Relaxed structures: R-3m CaCN2(01-12) on I222 Ag2BaSnS4(100)

6 cells of CaCN2(01-12) on 2 of Ag2BaSnS4(100), with [2-1-10] along [010]; the film is strained by +0.3% and −2.5% in the plane and +2.4% along its normal. The learned potential PET-MAD placed the film on the substrate, for up to three pairs of terminations. DFT then relaxed up to 6 Å on each side of the interface, with the rest of the substrate held and the rest of the film rigid, and the same atoms of each slab alone.

The interface (28 Ag, 14 Ba, 42 C, 42 Ca, 84 N, 56 S and 14 Sn atoms), relaxed in r2SCAN+rVV10:
280
Lattice="7.1502 0 0 0 16.1786 0 0 0 57.6" pbc="T T F"
S 4.952 1.542 6.742
S 2.196 6.558 6.737
S 4.952 9.632 6.742
S 2.196 14.647 6.737
Sn 3.574 0.003 7.926
Sn 3.574 8.092 7.926
Ag 6.948 1.439 8.235
Ag 0.205 6.648 8.236
Ag 6.948 9.528 8.235
Ag 0.205 14.737 8.236
Ba 3.572 4.049 8.296
Ba 3.572 12.138 8.296
S 2.067 1.328 9.359
S 5.077 6.768 9.362
S 2.067 9.417 9.359
S 5.077 14.857 9.362
S 5.689 2.674 10.253
S 1.454 5.421 10.256
S 5.689 10.764 10.253
S 1.454 13.51 10.256
Ag 3.514 1.654 11.497
Ag 3.631 6.452 11.495
Ag 3.514 9.743 11.497
Ag 3.631 14.541 11.495
Sn 7.149 4.045 11.55
Sn 7.149 12.134 11.55
Ba 0 0.001 11.654
Ba 0 8.091 11.654
S 1.391 2.666 12.956
S 5.759 5.423 12.956
S 1.391 10.755 12.956
S 5.759 13.513 12.956
S 4.966 1.379 13.597
S 2.184 6.71 13.597
S 4.966 9.468 13.597
S 2.184 14.8 13.597
Sn 3.575 0 14.988
Ag 0 2.521 14.988
Ba 3.575 4.045 14.988
Ag 0 5.568 14.988
Sn 3.575 8.089 14.988
Ag 0 10.611 14.988
Ba 3.575 12.134 14.988
Ag 0 13.657 14.988
S 2.184 1.379 16.378
S 4.966 6.71 16.378
S 2.184 9.468 16.378
S 4.966 14.8 16.378
S 5.759 2.666 17.02
S 1.391 5.423 17.02
S 5.759 10.755 17.02
S 1.391 13.513 17.02
Ba 0 0 18.41
Ag 3.575 1.523 18.41
Sn 0 4.045 18.41
Ag 3.575 6.566 18.41
Ba 0 8.089 18.41
Ag 3.575 9.613 18.41
Sn 0 12.134 18.41
Ag 3.575 14.655 18.41
S 1.391 2.666 19.801
S 5.759 5.423 19.801
S 1.391 10.755 19.801
S 5.759 13.513 19.801
S 4.966 1.379 20.442
S 2.184 6.71 20.442
S 4.966 9.468 20.442
S 2.184 14.8 20.442
Sn 3.575 0 21.833
Ag 0 2.521 21.833
Ba 3.575 4.045 21.833
Ag 0 5.568 21.833
Sn 3.575 8.089 21.833
Ag 0 10.611 21.833
Ba 3.575 12.134 21.833
Ag 0 13.657 21.833
S 2.184 1.379 23.223
S 4.966 6.71 23.223
S 2.184 9.468 23.223
S 4.966 14.8 23.223
S 5.759 2.666 23.865
S 1.391 5.423 23.865
S 5.759 10.755 23.865
S 1.391 13.513 23.865
Ba 7.143 8.105 25.142
Ba 0.001 16.159 25.166
Ag 3.623 1.99 25.288
Sn 0.018 4.03 25.253
Ag 3.566 6.064 25.256
Ag 3.577 10.179 25.286
Sn 7.131 12.147 25.291
Ag 3.529 14.057 25.315
S 1.474 2.683 26.573
S 5.711 5.388 26.57
S 1.448 10.818 26.636
S 5.658 13.463 26.636
S 2.092 6.65 27.338
S 5.059 1.36 27.446
S 4.979 9.532 27.434
S 2.11 14.758 27.549
Ag 0.048 9.538 28.535
Ag 0.093 1.431 28.591
Ba 3.604 4.092 28.561
Ag 7.073 6.666 28.555
Ag 7.045 14.722 28.61
Sn 3.545 8.036 28.718
Sn 3.581 0.018 28.867
Ba 3.542 12.035 29.001
S 2.148 1.619 29.922
S 5.062 6.676 29.957
S 1.998 9.312 30.014
S 5.066 14.748 30.054
N 3.527 11.81 31.788
N 7.044 11.798 32.028
N 7.125 0.979 32.413
N -0.001 6.433 32.408
C 3.555 10.745 32.42
C 7.039 10.686 32.539
Ca 5.293 13.322 32.629
N 3.67 0.951 32.713
C 0.027 5.258 32.727
N 3.425 6.453 32.651
Ca 5.306 7.893 32.697
Ca 1.716 8.027 32.684
Ca 1.692 13.191 32.748
C 7.123 15.986 32.728
Ca 1.816 2.41 32.768
C 3.504 5.254 32.809
Ca 5.401 2.476 32.861
C 3.548 15.94 32.903
N 3.593 4.029 32.983
N 0.048 4.066 33.06
N 7.041 9.569 33.066
N 3.575 9.693 33.051
N 3.426 14.729 33.119
N 7.121 14.795 33.066
N 5.304 13.083 35.044
N 1.736 7.782 35.11
N 5.314 7.751 35.11
N 1.715 13.074 35.116
N 1.772 2.349 35.188
N 5.375 2.368 35.234
Ca 7.09 14.683 35.549
C 1.753 1.213 35.647
Ca 3.556 3.934 35.562
Ca 0.007 3.954 35.571
C 5.327 6.631 35.606
C 1.762 6.66 35.601
Ca 3.539 9.315 35.557
Ca 7.092 9.309 35.559
C 1.728 11.962 35.632
C 5.312 11.985 35.589
Ca 3.515 14.667 35.568
C 5.34 1.222 35.665
N 1.732 0.071 36.099
N 5.305 0.071 36.093
N 1.787 5.535 36.095
N 5.342 5.506 36.098
N 1.743 10.846 36.135
N 5.319 10.883 36.129
N 3.538 3.519 37.953
N 7.114 3.519 37.953
N 3.538 8.912 37.953
N 7.114 8.912 37.953
N 3.538 14.305 37.953
N 7.114 14.305 37.953
C 3.539 2.442 38.534
C 7.114 2.442 38.534
Ca 1.751 5.137 38.532
Ca 5.326 5.137 38.532
C 3.539 7.834 38.534
C 7.114 7.834 38.534
Ca 1.751 10.53 38.532
Ca 5.326 10.53 38.532
C 3.539 13.227 38.534
C 7.114 13.227 38.534
Ca 1.751 15.923 38.532
Ca 5.326 15.923 38.532
N 3.542 1.365 39.117
N 7.117 1.365 39.117
N 3.542 6.758 39.117
N 7.117 6.758 39.117
N 3.542 12.151 39.117
N 7.117 12.151 39.117
N 1.751 4.772 40.942
N 5.326 4.772 40.942
N 1.751 10.165 40.942
N 5.326 10.165 40.942
N 1.751 15.558 40.942
N 5.326 15.558 40.942
Ca 3.539 0.997 41.522
Ca 7.114 0.997 41.522
C 1.752 3.695 41.523
C 5.327 3.695 41.523
Ca 3.539 6.39 41.522
Ca 7.114 6.39 41.522
C 1.752 9.088 41.523
C 5.327 9.088 41.523
Ca 3.539 11.783 41.522
Ca 7.114 11.783 41.522
C 1.752 14.48 41.523
C 5.327 14.48 41.523
N 1.754 2.618 42.106
N 5.329 2.618 42.106
N 1.754 8.011 42.106
N 5.329 8.011 42.106
N 1.754 13.404 42.106
N 5.329 13.404 42.106
N 3.538 0.632 43.931
N 7.114 0.632 43.931
N 3.538 6.025 43.931
N 7.114 6.025 43.931
N 3.538 11.418 43.931
N 7.114 11.418 43.931
Ca 1.751 2.25 44.511
Ca 5.326 2.25 44.511
C 3.539 4.948 44.513
C 7.114 4.948 44.513
Ca 1.751 7.643 44.511
Ca 5.326 7.643 44.511
C 3.539 10.341 44.513
C 7.114 10.341 44.513
Ca 1.751 13.036 44.511
Ca 5.326 13.036 44.511
C 3.539 15.734 44.513
C 7.114 15.734 44.513
N 3.542 3.871 45.095
N 7.117 3.871 45.095
N 3.542 9.264 45.095
N 7.117 9.264 45.095
N 3.542 14.657 45.095
N 7.117 14.657 45.095
N 1.75 1.885 46.949
N 5.325 1.885 46.949
N 1.75 7.278 46.949
N 5.325 7.278 46.949
N 1.75 12.67 46.949
N 5.325 12.67 46.949
C 1.75 0.766 47.45
C 5.325 0.766 47.45
Ca 3.538 3.462 47.51
Ca 7.113 3.462 47.51
C 1.75 6.159 47.45
C 5.325 6.159 47.45
Ca 3.538 8.855 47.51
Ca 7.113 8.855 47.51
C 1.75 11.552 47.45
C 5.325 11.552 47.45
Ca 3.538 14.248 47.51
Ca 7.113 14.248 47.51
N 1.751 5.044 47.953
N 5.326 5.044 47.953
N 1.751 10.437 47.953
N 5.326 10.437 47.953
N 1.751 15.829 47.953
N 5.326 15.829 47.953
N 3.539 3.237 50.016
N 7.114 3.237 50.016
N 3.539 8.63 50.016
N 7.114 8.63 50.016
N 3.539 14.023 50.016
N 7.114 14.023 50.016
C 3.538 2.071 50.435
C 7.113 2.071 50.435
Ca 1.751 4.833 50.35
Ca 5.326 4.833 50.35
C 3.538 7.464 50.435
C 7.113 7.464 50.435
Ca 1.751 10.226 50.35
Ca 5.326 10.226 50.35
C 3.538 12.857 50.435
C 7.113 12.857 50.435
Ca 1.751 15.618 50.35
Ca 5.326 15.618 50.35
N 3.537 0.921 50.825
N 7.112 0.921 50.825
N 3.537 6.314 50.825
N 7.112 6.314 50.825
N 3.537 11.707 50.825
N 7.112 11.707 50.825

The strained slab of R-3m CaCN2(01-12) alone (42 C, 42 Ca and 84 N atoms), relaxed in r2SCAN+rVV10:
168
Lattice="7.1502 0 0 0 16.1786 0 0 0 32" pbc="T T F"
N 3.54 1.048 6.751
N 7.115 1.048 6.751
N 3.54 6.441 6.751
N 7.115 6.441 6.751
N 3.54 11.834 6.751
N 7.115 11.834 6.751
C 3.54 5.287 7.136
C 7.115 5.287 7.136
C 3.54 10.68 7.136
C 7.115 10.68 7.136
C 3.54 16.073 7.136
C 7.115 16.073 7.136
Ca 1.753 2.525 7.194
Ca 5.328 2.525 7.194
Ca 1.753 7.917 7.194
Ca 5.328 7.917 7.194
Ca 1.753 13.31 7.194
Ca 5.328 13.31 7.194
N 3.54 4.114 7.535
N 7.115 4.114 7.535
N 3.54 9.507 7.535
N 7.115 9.507 7.535
N 3.54 14.9 7.535
N 7.115 14.9 7.535
N 1.752 2.335 9.585
N 5.327 2.335 9.585
N 1.752 7.728 9.585
N 5.327 7.728 9.585
N 1.752 13.121 9.585
N 5.327 13.121 9.585
Ca 3.54 3.917 10.024
Ca 7.115 3.917 10.024
Ca 3.54 9.31 10.024
Ca 7.115 9.31 10.024
Ca 3.54 14.703 10.024
Ca 7.115 14.703 10.024
C 1.752 1.216 10.085
C 5.327 1.216 10.085
C 1.752 6.608 10.085
C 5.327 6.608 10.085
C 1.752 12.001 10.085
C 5.327 12.001 10.085
N 1.752 0.093 10.58
N 5.327 0.093 10.58
N 1.752 5.486 10.58
N 5.327 5.486 10.58
N 1.752 10.879 10.58
N 5.327 10.879 10.58
N 3.539 3.513 12.428
N 7.114 3.513 12.428
N 3.539 8.905 12.428
N 7.114 8.905 12.428
N 3.539 14.298 12.428
N 7.114 14.298 12.428
C 3.54 2.435 13.01
C 7.115 2.435 13.01
Ca 1.752 5.13 13.008
Ca 5.327 5.13 13.008
C 3.54 7.828 13.01
C 7.115 7.828 13.01
Ca 1.752 10.523 13.008
Ca 5.327 10.523 13.008
C 3.54 13.221 13.01
C 7.115 13.221 13.01
Ca 1.752 15.916 13.008
Ca 5.327 15.916 13.008
N 3.543 1.358 13.592
N 7.118 1.358 13.592
N 3.543 6.751 13.592
N 7.118 6.751 13.592
N 3.543 12.144 13.592
N 7.118 12.144 13.592
N 1.752 4.766 15.418
N 5.327 4.766 15.418
N 1.752 10.159 15.418
N 5.327 10.159 15.418
N 1.752 15.551 15.418
N 5.327 15.551 15.418
Ca 3.54 0.991 15.997
Ca 7.115 0.991 15.997
C 1.753 3.688 15.999
C 5.328 3.688 15.999
Ca 3.54 6.384 15.997
Ca 7.115 6.384 15.997
C 1.753 9.081 15.999
C 5.328 9.081 15.999
Ca 3.54 11.776 15.997
Ca 7.115 11.776 15.997
C 1.753 14.474 15.999
C 5.328 14.474 15.999
N 1.755 2.612 16.582
N 5.33 2.612 16.582
N 1.755 8.004 16.582
N 5.33 8.004 16.582
N 1.755 13.397 16.582
N 5.33 13.397 16.582
N 3.539 0.626 18.407
N 7.114 0.626 18.407
N 3.539 6.019 18.407
N 7.114 6.019 18.407
N 3.539 11.412 18.407
N 7.114 11.412 18.407
Ca 1.752 2.244 18.986
Ca 5.327 2.244 18.986
C 3.54 4.941 18.988
C 7.115 4.941 18.988
Ca 1.752 7.637 18.986
Ca 5.327 7.637 18.986
C 3.54 10.334 18.988
C 7.115 10.334 18.988
Ca 1.752 13.03 18.986
Ca 5.327 13.03 18.986
C 3.54 15.727 18.988
C 7.115 15.727 18.988
N 3.543 3.865 19.571
N 7.118 3.865 19.571
N 3.543 9.258 19.571
N 7.118 9.258 19.571
N 3.543 14.65 19.571
N 7.118 14.65 19.571
N 1.751 1.878 21.424
N 5.326 1.878 21.424
N 1.751 7.271 21.424
N 5.326 7.271 21.424
N 1.751 12.664 21.424
N 5.326 12.664 21.424
C 1.751 0.76 21.926
C 5.326 0.76 21.926
C 1.751 6.152 21.926
C 5.326 6.152 21.926
C 1.751 11.545 21.926
C 5.326 11.545 21.926
Ca 3.539 3.456 21.986
Ca 7.114 3.456 21.986
Ca 3.539 8.848 21.986
Ca 7.114 8.848 21.986
Ca 3.539 14.241 21.986
Ca 7.114 14.241 21.986
N 1.752 5.037 22.429
N 5.327 5.037 22.429
N 1.752 10.43 22.429
N 5.327 10.43 22.429
N 1.752 15.823 22.429
N 5.327 15.823 22.429
N 3.54 3.231 24.492
N 7.115 3.231 24.492
N 3.54 8.624 24.492
N 7.115 8.624 24.492
N 3.54 14.017 24.492
N 7.115 14.017 24.492
Ca 1.752 4.826 24.826
Ca 5.327 4.826 24.826
Ca 1.752 10.219 24.826
Ca 5.327 10.219 24.826
Ca 1.752 15.612 24.826
Ca 5.327 15.612 24.826
C 3.539 2.065 24.911
C 7.114 2.065 24.911
C 3.539 7.458 24.911
C 7.114 7.458 24.911
C 3.539 12.851 24.911
C 7.114 12.851 24.911
N 3.538 0.915 25.301
N 7.113 0.915 25.301
N 3.538 6.307 25.301
N 7.113 6.307 25.301
N 3.538 11.7 25.301
N 7.113 11.7 25.301
